Relaxed structures from a DFT study of C on As's site at the As core of the 90° Shockley partial in GaAs (F-43m)

They can include metastable forms and reference structures, such as a clean host or a free molecule. Learned potentials proposed many of the starting structures, and made any amorphous part.

The defect in the dipole's cell (As287CGa288, net moment 1 μB), relaxed in r2SCAN:
576
Lattice="19.6274 -19.6999 0.0151 21.968 19.6999 -0.0305 0 0 16.0337" pbc="T T T"
Ga 22.722 -15.989 0.009
As 15.679 -13.532 0.008
As 22.625 -13.534 0.006
Ga 18 -12.707 0.009
As 10.981 -10.256 0.02
As 17.972 -10.247 0.007
Ga 20.294 -9.43 0.004
As 20.332 -6.971 0.005
Ga 29.522 -6.179 0.003
Ga 8.597 -6.121 0.016
Ga 15.706 -6.139 0.002
Ga 22.654 -6.149 -0.001
As 8.505 -3.66 0.017
As 15.835 -3.681 -0.001
Ga 3.805 -2.868 0.011
Ga 18.199 -2.869 0.003
As 18.534 -0.423 0.002
Ga 1.104 0.419 0.013
As 35.442 2.822 -0.001
As 21.146 2.87 -0.003
As 14.355 3.009 -0.007
Ga 23.481 3.702 -0.008
Ga 37.751 3.709 -0.016
Ga 16.644 3.755 -0.001
As 30.603 6.092 0.026
As 16.709 6.189 0.005
As 23.585 6.158 -0.002
Ga 19.005 6.992 -0.002
Ga 25.917 6.967 0.002
Ga 32.937 6.951 -0.003
As 19.021 9.438 0.002
As 25.949 9.431 -0.002
Ga 14.421 10.214 0.022
Ga 21.319 10.263 -0.007
Ga 28.274 10.256 0.009
As 21.277 12.719 -0.012
As 28.247 12.723 -0.007
Ga 16.674 13.468 -0.015
Ga 23.58 13.54 -0.014
As 23.467 15.998 -0.025
As 3.453 -0.415 0.067
Ga 7.9 0.419 0.064
Ga 30.587 3.6 0.074
As 14.395 12.648 0.063
Ga 31.848 -3.051 0.191
Ga 13.896 0.625 0.259
As 32.42 -0.652 0.713
Ga 11.635 0.621 1.317
As 34.713 -0.623 1.735
Ga 12.179 -6.054 1.946
As 12.243 -3.568 1.858
As 28.793 -0.488 1.94
Ga 24.34 0.415 1.927
As 10.968 2.941 1.898
Ga 8.702 7.022 1.947
As 16.98 -16.817 2.007
Ga 19.283 -15.983 2.012
As 19.17 -13.531 2.01
As 26.045 -13.5 1.989
Ga 14.47 -12.745 2.014
Ga 21.475 -12.71 2.008
As 14.468 -10.261 2.008
As 21.441 -10.257 2.007
As 28.305 -10.251 1.989
Ga 30.613 -9.493 1.998
Ga 9.817 -9.395 2.028
Ga 16.804 -9.431 2.013
Ga 23.744 -9.429 2.006
As 30.598 -7.071 2.004
As 16.846 -6.962 2.019
As 23.775 -6.98 2.004
As 9.829 -6.901 2.016
Ga 19.187 -6.152 2.011
Ga 26.085 -6.178 1.994
As 5.019 -3.673 2.024
As 19.328 -3.691 2.013
As 26.177 -3.723 1.995
Ga 35.089 -3.043 2
Ga 21.677 -2.863 1.99
Ga 28.483 -2.949 1.971
Ga 14.687 -2.811 1.984
As 21.981 -0.413 1.982
Ga 17.499 0.421 2.029
Ga 39.266 0.429 1.965
As 4.237 2.875 1.998
As 17.717 2.875 2.005
As 24.644 2.864 1.985
Ga 27.023 3.646 1.99
Ga 34.151 3.568 2.005
Ga 20.026 3.7 2.004
Ga 6.489 3.763 1.961
Ga 13.21 3.839 1.969
As 27.094 6.122 1.997
As 34.101 6.071 1.993
As 20.129 6.155 2.004
As 13.262 6.258 1.995
Ga 29.439 6.933 2.037
Ga 15.572 6.991 2.009
Ga 22.439 6.983 2.003
As 15.575 9.424 2.022
As 22.471 9.443 2.001
As 29.464 9.424 2.012
Ga 17.865 10.244 2.005
Ga 24.788 10.263 2.002
As 17.824 12.691 2.001
As 24.759 12.727 1.995
Ga 20.109 13.524 1.993
Ga 27.076 13.564 2
As 19.984 15.977 1.972
Ga 22.268 16.813 1.974
As 21.958 19.272 1.979
Ga 32.885 -6.305 2.113
Ga 7.341 -2.799 2.062
As 15.198 -0.394 2.066
Ga 4.639 0.429 2.06
As 31.709 2.761 2.132
As 32.839 -3.876 2.228
As 7.027 -0.343 2.2
Ga 31.036 0.38 2.444
As 11.757 -0.359 3.653
Ga 11.182 -2.755 3.915
As 38.071 -0.431 3.91
Ga 27.658 0.385 3.905
Ga 35.682 0.409 3.873
Ga 9.857 3.814 3.93
As 9.845 6.242 3.945
As 20.437 -16.823 4.015
Ga 22.727 -15.988 4.018
As 15.676 -13.543 4.014
As 22.617 -13.54 4.013
Ga 17.998 -12.716 4.013
Ga 24.908 -12.714 4.008
As 10.983 -10.264 4.025
As 17.973 -10.257 4.013
As 24.866 -10.271 4.009
Ga 27.163 -9.472 3.999
Ga 13.306 -9.389 4.005
Ga 20.293 -9.438 4.011
As 20.334 -6.981 4.011
As 27.16 -7.042 4.007
As 13.328 -6.898 3.984
Ga 29.469 -6.326 4.012
Ga 22.652 -6.155 4.008
Ga 15.687 -6.109 4.021
Ga 8.671 -6.011 4.026
As 29.448 -3.914 4.007
As 36.223 -3.769 4.028
As 22.776 -3.699 4.005
As 15.793 -3.64 4.031
As 8.695 -3.499 4.029
Ga 3.775 -2.882 4.016
Ga 18.186 -2.851 4.019
Ga 25.094 -2.882 4.001
As 3.444 -0.424 4.016
As 25.354 -0.428 3.974
Ga 1.122 0.423 3.993
Ga 20.882 0.417 4.02
As 28.156 2.812 4.025
As 14.283 2.893 3.962
As 21.161 2.868 4.003
As 35.414 2.854 3.993
As 7.574 2.999 3.988
Ga 16.585 3.694 4.003
Ga 23.498 3.694 3.996
Ga 37.75 3.697 3.975
As 16.679 6.146 4.013
As 23.6 6.157 4.001
Ga 32.941 6.94 4.007
Ga 12.135 7.031 4.005
Ga 18.981 6.966 4.006
Ga 25.935 6.968 4.004
As 19.006 9.418 4.006
As 25.972 9.444 4.001
As 12.123 9.453 4.01
Ga 14.435 10.197 4.038
Ga 21.305 10.25 4.004
Ga 28.301 10.292 4.009
As 21.266 12.707 3.998
As 28.305 12.779 3.997
Ga 16.682 13.481 4.016
Ga 23.568 13.529 3.994
As 23.442 15.985 3.984
Ga 18.837 16.814 3.977
As 18.525 -0.406 4.071
Ga 14.058 0.422 4.054
Ga 30.575 3.599 4.13
As 30.599 6.09 4.071
As 14.418 12.623 4.077
Ga 31.662 -3.055 4.237
Ga 8.059 0.612 4.275
As 31.156 -0.648 4.769
Ga 10.315 0.612 5.34
As 28.86 -0.636 5.773
As 34.773 -0.484 5.925
Ga 39.243 0.418 5.925
As 10.941 2.934 5.912
As 16.958 -16.825 6.014
Ga 19.269 -15.994 6.018
As 19.16 -13.539 6.021
As 26.044 -13.498 6.025
Ga 14.507 -12.703 6.018
Ga 21.468 -12.719 6.02
As 21.433 -10.264 6.019
As 28.307 -10.252 6.006
As 14.487 -10.233 6.006
Ga 30.609 -9.471 6.035
Ga 9.817 -9.399 6.029
Ga 16.819 -9.422 6.016
Ga 23.736 -9.44 6.013
As 16.86 -6.96 6.011
As 23.762 -6.992 6.016
As 30.598 -7.046 6.041
As 9.829 -6.905 6.027
Ga 19.197 -6.15 6.015
Ga 26.071 -6.206 6.022
Ga 12.175 -6.056 6.007
As 26.138 -3.761 6.02
As 4.995 -3.7 6.012
As 19.339 -3.695 6.016
As 12.232 -3.564 6.004
Ga 28.44 -3.04 6.039
Ga 21.687 -2.869 6.025
Ga 35.064 -2.95 6.02
Ga 7.306 -2.821 6.013
As 21.995 -0.419 6.021
Ga 4.474 0.426 6.046
Ga 24.322 0.426 6.006
As 4.233 2.883 6.009
As 17.698 2.869 6.011
As 24.628 2.872 6.012
Ga 13.23 3.739 5.977
Ga 20.02 3.689 6.004
Ga 26.993 3.667 6.016
Ga 34.232 3.684 6.037
Ga 6.498 3.765 6.018
As 20.124 6.148 6.008
As 27.084 6.137 6.019
As 34.155 6.149 6.01
As 13.248 6.187 6.003
Ga 8.707 7.014 5.967
Ga 15.553 6.967 6.019
Ga 22.438 6.973 6.004
Ga 29.424 6.961 6.049
As 15.569 9.405 6.041
As 22.469 9.433 6.005
As 29.458 9.442 6.021
Ga 17.863 10.225 6.013
Ga 24.785 10.251 6.002
As 17.832 12.67 6.011
As 24.75 12.713 5.997
Ga 20.109 13.528 6.001
Ga 27.066 13.542 5.995
As 19.988 15.987 5.992
Ga 22.273 16.822 5.99
As 21.971 19.284 5.962
Ga 32.895 -6.292 6.091
Ga 14.647 -2.783 6.054
As 6.764 -0.405 6.098
Ga 17.335 0.425 6.069
As 32.853 -3.86 6.172
As 14.935 -0.33 6.195
As 31.908 2.815 6.152
Ga 32.544 0.429 6.468
As 10.194 -0.389 7.658
Ga 10.822 -2.783 7.915
As 25.524 -0.43 7.95
Ga 27.935 0.354 7.949
Ga 35.923 0.385 7.881
Ga 9.873 3.788 7.931
As 20.432 -16.823 8.024
Ga 22.722 -15.989 8.026
As 15.68 -13.531 8.027
As 22.625 -13.534 8.024
Ga 18.001 -12.707 8.028
Ga 24.907 -12.67 8.018
As 10.981 -10.255 8.037
As 17.973 -10.246 8.025
As 24.882 -10.23 8.018
Ga 13.314 -9.417 8.014
Ga 20.295 -9.429 8.024
Ga 27.185 -9.418 8.01
As 20.333 -6.971 8.024
As 27.211 -6.978 8.03
As 13.355 -6.942 7.991
Ga 29.525 -6.184 8.049
Ga 8.597 -6.121 8.032
Ga 15.706 -6.139 8.017
Ga 22.655 -6.148 8.025
As 36.193 -3.792 8.023
As 8.505 -3.66 8.033
As 15.834 -3.681 8.013
As 22.812 -3.69 8.036
Ga 3.805 -2.868 8.028
Ga 18.199 -2.869 8.018
As 18.533 -0.423 8.018
As 38.222 -0.439 7.964
Ga 1.104 0.419 8.031
Ga 20.86 0.422 8.003
As 28.198 2.812 8.002
As 35.443 2.823 8.021
As 7.628 2.892 8.001
As 21.145 2.871 8.012
As 14.354 3.009 8.011
Ga 23.48 3.702 8.012
Ga 37.753 3.71 8.003
Ga 16.644 3.755 8.015
As 30.603 6.094 8.048
As 9.839 6.219 7.968
As 16.709 6.189 8.023
As 23.585 6.159 8.014
Ga 12.13 7.018 8.007
Ga 19.005 6.992 8.014
Ga 25.917 6.967 8.018
Ga 32.937 6.952 8.016
As 19.021 9.438 8.019
As 25.949 9.432 8.013
As 12.114 9.452 8.031
Ga 14.422 10.212 8.045
Ga 21.319 10.263 8.009
Ga 28.274 10.256 8.025
As 21.277 12.719 8.006
As 28.247 12.724 8.009
Ga 16.676 13.467 8.009
Ga 23.58 13.54 8.003
As 23.467 15.998 7.993
Ga 18.821 16.794 8.002
As 29.536 -3.737 8.132
Ga 25.156 -2.875 8.055
As 3.453 -0.415 8.086
Ga 7.9 0.419 8.081
Ga 30.589 3.603 8.108
As 14.396 12.645 8.086
Ga 31.854 -3.041 8.239
Ga 13.896 0.625 8.274
As 32.415 -0.638 8.746
Ga 11.634 0.62 9.335
As 34.711 -0.621 9.753
As 12.241 -3.569 9.874
As 10.968 2.94 9.916
As 16.982 -16.816 10.026
Ga 19.286 -15.981 10.03
As 19.172 -13.53 10.029
As 26.048 -13.492 10.008
Ga 14.469 -12.745 10.032
Ga 21.477 -12.708 10.027
As 14.467 -10.261 10.026
As 21.445 -10.255 10.026
As 28.307 -10.238 10.01
Ga 9.817 -9.394 10.045
Ga 16.802 -9.432 10.031
Ga 23.748 -9.426 10.028
As 16.843 -6.963 10.035
As 23.776 -6.979 10.026
As 9.829 -6.9 10.032
Ga 19.182 -6.152 10.028
Ga 26.081 -6.167 10.043
Ga 12.178 -6.055 9.962
As 5.021 -3.672 10.041
As 19.314 -3.692 10.033
Ga 21.657 -2.862 10.019
Ga 14.684 -2.813 9.998
As 28.82 -0.591 10.007
As 21.976 -0.412 10.001
Ga 17.497 0.422 10.044
Ga 24.337 0.416 9.956
Ga 39.268 0.43 9.986
As 4.239 2.879 10.015
As 17.717 2.875 10.021
As 24.642 2.866 10.005
Ga 34.148 3.568 10.026
Ga 20.025 3.701 10.02
Ga 27.018 3.657 10.017
Ga 6.491 3.769 9.979
Ga 13.211 3.834 9.991
As 27.091 6.13 10.016
As 34.101 6.071 10.011
As 20.129 6.155 10.019
As 13.266 6.252 10.022
Ga 8.704 7.033 9.968
Ga 15.574 6.992 10.028
Ga 22.439 6.985 10.018
As 15.577 9.425 10.043
As 22.472 9.444 10.017
As 29.463 9.427 10.029
Ga 17.867 10.242 10.023
Ga 24.788 10.266 10.017
As 17.825 12.689 10.023
As 24.76 12.729 10.01
Ga 20.109 13.523 10.012
Ga 27.077 13.564 10.016
As 19.995 15.977 9.999
Ga 22.275 16.815 9.995
As 21.961 19.274 9.999
Ga 30.595 -9.427 10.05
As 30.56 -6.994 10.094
Ga 32.865 -6.291 10.12
As 26.259 -3.725 10.061
Ga 35.046 -3.043 10.051
Ga 7.342 -2.799 10.078
As 15.196 -0.397 10.08
Ga 4.64 0.432 10.078
Ga 29.438 6.937 10.056
As 7.027 -0.343 10.218
As 31.711 2.754 10.156
As 32.785 -3.872 10.292
Ga 28.647 -3.125 10.375
Ga 31.021 0.374 10.495
As 11.758 -0.361 11.671
Ga 11.183 -2.756 11.933
As 38.067 -0.429 11.927
Ga 27.665 0.381 11.909
Ga 35.676 0.41 11.887
Ga 9.858 3.817 11.947
As 20.444 -16.816 12.033
Ga 22.734 -15.977 12.035
As 15.676 -13.543 12.03
As 22.631 -13.526 12.03
Ga 17.998 -12.716 12.03
Ga 24.922 -12.687 12.025
As 10.982 -10.265 12.042
As 17.972 -10.257 12.03
As 24.898 -10.236 12.026
Ga 13.304 -9.39 12.022
Ga 20.292 -9.439 12.028
Ga 27.199 -9.404 12.017
As 20.329 -6.982 12.027
As 27.24 -6.965 12.025
As 13.325 -6.899 12.001
Ga 22.644 -6.155 12.024
Ga 15.683 -6.11 12.037
Ga 8.672 -6.01 12.043
Ga 29.467 -5.893 12.033
C 29.483 -3.884 12.049
As 36.22 -3.772 12.046
As 22.765 -3.701 12.021
As 15.783 -3.641 12.047
As 8.696 -3.499 12.046
Ga 3.78 -2.88 12.034
Ga 18.17 -2.85 12.035
Ga 25.088 -2.904 12.015
As 3.446 -0.423 12.033
As 25.357 -0.44 11.988
Ga 1.125 0.428 12.01
Ga 20.875 0.42 12.035
As 28.153 2.812 12.04
As 14.287 2.886 11.978
As 21.157 2.871 12.02
As 35.415 2.855 12.01
As 7.575 3.001 12.005
Ga 16.586 3.693 12.02
Ga 23.493 3.699 12.012
Ga 37.751 3.698 11.993
As 16.682 6.145 12.03
As 9.846 6.245 11.962
As 23.598 6.161 12.017
Ga 32.939 6.939 12.024
Ga 12.133 7.041 12.022
Ga 18.983 6.965 12.023
Ga 25.93 6.979 12.018
As 19.01 9.416 12.023
As 12.122 9.466 12.027
As 25.97 9.452 12.017
Ga 21.308 10.249 12.021
Ga 28.301 10.295 12.025
As 21.269 12.706 12.015
As 28.305 12.782 12.014
Ga 16.67 13.477 12.033
Ga 23.57 13.53 12.012
As 23.45 15.986 12.002
Ga 18.833 16.817 11.994
As 18.519 -0.406 12.087
Ga 14.06 0.417 12.071
Ga 30.569 3.6 12.144
As 30.597 6.091 12.087
Ga 14.434 10.212 12.054
As 14.403 12.635 12.092
Ga 31.341 -3.203 12.233
Ga 8.059 0.614 12.292
As 31.124 -0.712 12.783
Ga 10.315 0.612 13.357
Ga 28.562 -3.182 13.689
As 28.835 -0.705 13.747
As 34.763 -0.483 13.936
Ga 39.241 0.419 13.94
As 10.943 2.933 13.928
As 16.959 -16.824 14.03
Ga 19.27 -15.993 14.035
As 19.162 -13.538 14.037
As 26.048 -13.491 14.041
Ga 14.504 -12.706 14.034
Ga 21.47 -12.717 14.035
As 21.436 -10.264 14.033
As 14.484 -10.236 14.023
As 28.311 -10.24 14.018
Ga 9.817 -9.399 14.046
Ga 16.816 -9.423 14.032
Ga 23.739 -9.438 14.024
Ga 30.592 -9.407 14.019
As 16.855 -6.962 14.028
As 23.76 -6.994 14.028
As 30.565 -6.972 13.993
As 9.829 -6.905 14.045
Ga 19.191 -6.151 14.031
Ga 26.064 -6.201 14.007
Ga 12.175 -6.056 14.025
As 26.206 -3.768 13.991
As 4.998 -3.7 14.03
As 19.324 -3.695 14.028
As 12.23 -3.565 14.022
Ga 35.008 -2.951 14
Ga 21.665 -2.868 14.027
Ga 7.308 -2.821 14.03
As 21.988 -0.419 14.032
Ga 24.315 0.428 14.005
As 4.236 2.887 14.026
As 17.699 2.868 14.029
As 24.625 2.875 14.024
Ga 13.232 3.734 13.99
Ga 20.019 3.689 14.022
Ga 26.985 3.684 14.016
Ga 6.5 3.771 14.034
As 20.125 6.148 14.026
As 27.08 6.149 14.03
As 34.151 6.143 14.026
As 13.253 6.181 14.009
Ga 8.71 7.025 13.981
Ga 15.555 6.97 14.034
Ga 22.438 6.974 14.021
As 22.469 9.433 14.023
As 29.457 9.445 14.038
Ga 17.865 10.224 14.028
Ga 24.785 10.252 14.021
As 17.832 12.668 14.024
As 24.751 12.714 14.015
Ga 20.108 13.528 14.016
Ga 27.067 13.542 14.013
As 19.993 15.987 14.002
Ga 22.277 16.824 14.004
As 21.971 19.286 13.977
Ga 32.875 -6.277 14.114
As 32.784 -3.85 14.122
Ga 14.645 -2.783 14.075
As 6.765 -0.404 14.114
Ga 4.476 0.429 14.063
Ga 17.334 0.425 14.087
Ga 34.224 3.676 14.05
Ga 29.423 6.964 14.064
As 15.57 9.408 14.053
As 14.935 -0.331 14.214
As 31.903 2.796 14.157
Ga 32.519 0.398 14.454
As 10.194 -0.389 15.675
Ga 10.822 -2.782 15.934
As 25.514 -0.429 15.949
Ga 27.916 0.368 15.878
Ga 35.916 0.384 15.891
Ga 9.873 3.787 15.945
As 20.432 -16.823 16.041
Ga 24.907 -12.67 16.034
As 24.882 -10.23 16.033
Ga 13.314 -9.418 16.031
Ga 27.185 -9.419 16.022
As 27.21 -6.979 16.023
As 13.356 -6.942 16.009
As 36.183 -3.792 15.994
As 22.808 -3.692 16.019
As 29.534 -3.73 15.954
Ga 25.149 -2.876 15.992
As 38.216 -0.439 15.977
Ga 20.861 0.422 16.018
As 28.193 2.821 15.988
As 7.628 2.892 16.016
As 9.839 6.219 15.979
Ga 12.131 7.017 16.001
As 12.115 9.451 15.998
Ga 18.813 16.794 15.999
